Relaxed crystal structures

Ba2CoNbO6 (I4/mmm), relaxed in r2SCAN+U:
{"group": "I4/mmm", "cell": {"a": 5.812, "c": 7.888}, "sites": [["Ba", "4d", 0, 0.5, 0.25], ["Co", "2a", 0, 0, 0], ["Nb", "2b", 0, 0, 0.5], ["O", "4e", 0, 0, 0.2416], ["O", "8h", 0.259, 0.259, 0]]}

Ba2CoTcO6 (Fm-3m), relaxed in r2SCAN+U:
{"group": "Fm-3m", "cell": {"a": 8.069}, "sites": [["Ba", "8c", 0.25, 0.25, 0.25], ["Co", "4a", 0, 0, 0], ["Tc", "4b", 0.5, 0.5, 0.5], ["O", "24e", 0.2618, 0, 0]]}

Ba2CoNbO6 (C2/c), relaxed in r2SCAN+U:
{"group": "C2/c", "cell": {"a": 10, "b": 5.699, "c": 11.379, "beta": 124.61}, "sites": [["Ba", "8f", 0.2499, -0.0038, 0.375], ["Co", "4a", 0, 0, 0], ["Nb", "4e", 0, 0.4989, 0.25], ["O", "8f", 0.0022, 0.2303, 0.1238], ["O", "8f", -0.0011, 0.731, 0.1259], ["O", "8f", 0.2597, -0.0138, 0.1298]]}

Ba2CoSbO6 (C2/c), relaxed in r2SCAN+U:
{"group": "C2/c", "cell": {"a": 10.005, "b": 5.683, "c": 11.355, "beta": 124.54}, "sites": [["Ba", "8f", 0.25, -0.008, 0.3749], ["Co", "4a", 0, 0, 0], ["Sb", "4e", 0, 0.4925, 0.25], ["O", "8f", 0.0017, 0.2333, 0.1247], ["O", "8f", -0.0008, 0.735, 0.1245], ["O", "8f", 0.2598, -0.0141, 0.1298]]}

Ba2CoSbO6 (Fm-3m), no spin, relaxed in r2SCAN+U:
{"group": "Fm-3m", "cell": {"a": 7.982}, "sites": [["Ba", "8c", 0.25, 0.25, 0.25], ["Co", "4a", 0, 0, 0], ["Sb", "4b", 0.5, 0.5, 0.5], ["O", "24e", 0.2495, 0, 0]]}

Ba2CoTaO6 (C2/c), relaxed in r2SCAN+U:
{"group": "C2/c", "cell": {"a": 9.999, "b": 5.691, "c": 11.366, "beta": 124.58}, "sites": [["Ba", "8f", 0.2499, -0.0051, 0.375], ["Co", "4a", 0, 0, 0], ["Ta", "4e", 0, 0.4967, 0.25], ["O", "8f", 0.0019, 0.2324, 0.1245], ["O", "8f", -0.0009, 0.7318, 0.1259], ["O", "8f", 0.2593, -0.0133, 0.1295]]}

Ba2CoSbO6 (C2/c), relaxed in PBE+U:
{"group": "C2/c", "cell": {"a": 10.14, "b": 5.741, "c": 11.461, "beta": 124.35}, "sites": [["Ba", "8f", 0.25, -0.0092, 0.3749], ["Co", "4a", 0, 0, 0], ["Sb", "4e", 0, 0.4913, 0.25], ["O", "8f", 0.0027, 0.2282, 0.1249], ["O", "8f", -0.0014, 0.7319, 0.1233], ["O", "8f", 0.2613, -0.0183, 0.1305]]}

Ba2CoSbO6 (C2/c), relaxed in PBEsol:
{"group": "C2/c", "cell": {"a": 9.934, "b": 5.661, "c": 11.313, "beta": 124.67}, "sites": [["Ba", "8f", 0.2499, -0.008, 0.3749], ["Co", "4a", 0, 0, 0], ["Sb", "4e", 0, 0.4933, 0.25], ["O", "8f", 0.0015, 0.2323, 0.1238], ["O", "8f", -0.0008, 0.7381, 0.1234], ["O", "8f", 0.2565, -0.0145, 0.1283]]}
